Relaxed surfaces of BaHf6N8 (P2/m)

Miller indices refer to the conventional cell with roughly a = 5.6 Å, b = 3.2 Å, c = 11.7 Å, beta = 99.2°. A slab's termination, or an adsorbate's site, needn't be the most stable one. Unless it was free, the lattice is the bulk crystal's, which may come from another functional.

A (001) slab (2 Ba, 12 Hf and 16 N atoms), relaxed in r2SCAN+rVV10:
30
Lattice="6.4239 0 0 3.1477 5.5998 0 0 0 27.4936" pbc="T T F"
Ba 7.976 4.666 8.129
N 7.994 2.858 10.033
N 6.409 5.568 10.033
N 9.522 5.571 10.035
N 4.784 2.799 10.128
Hf 1.605 0.939 10.874
Hf 4.814 0.97 11.039
Hf 3.204 3.721 11.039
Hf 6.362 3.722 11.043
N 3.167 1.853 12.455
N 6.423 1.853 12.458
N 4.762 4.691 12.458
N 7.974 4.665 12.505
Hf 0 0 13.747
Hf 3.212 0 13.747
Hf 1.574 2.8 13.747
Hf 4.786 2.8 13.747
N 1.598 0.935 14.988
N 4.809 0.909 15.035
N 3.149 3.747 15.035
N 6.405 3.747 15.039
Hf 3.209 1.878 16.45
Hf 6.367 1.879 16.455
Hf 4.758 4.63 16.455
Hf 7.967 4.661 16.62
N 4.788 2.801 17.366
N 0.05 0.029 17.459
N 3.163 0.031 17.46
N 1.577 2.742 17.46
Ba 1.596 0.934 19.365
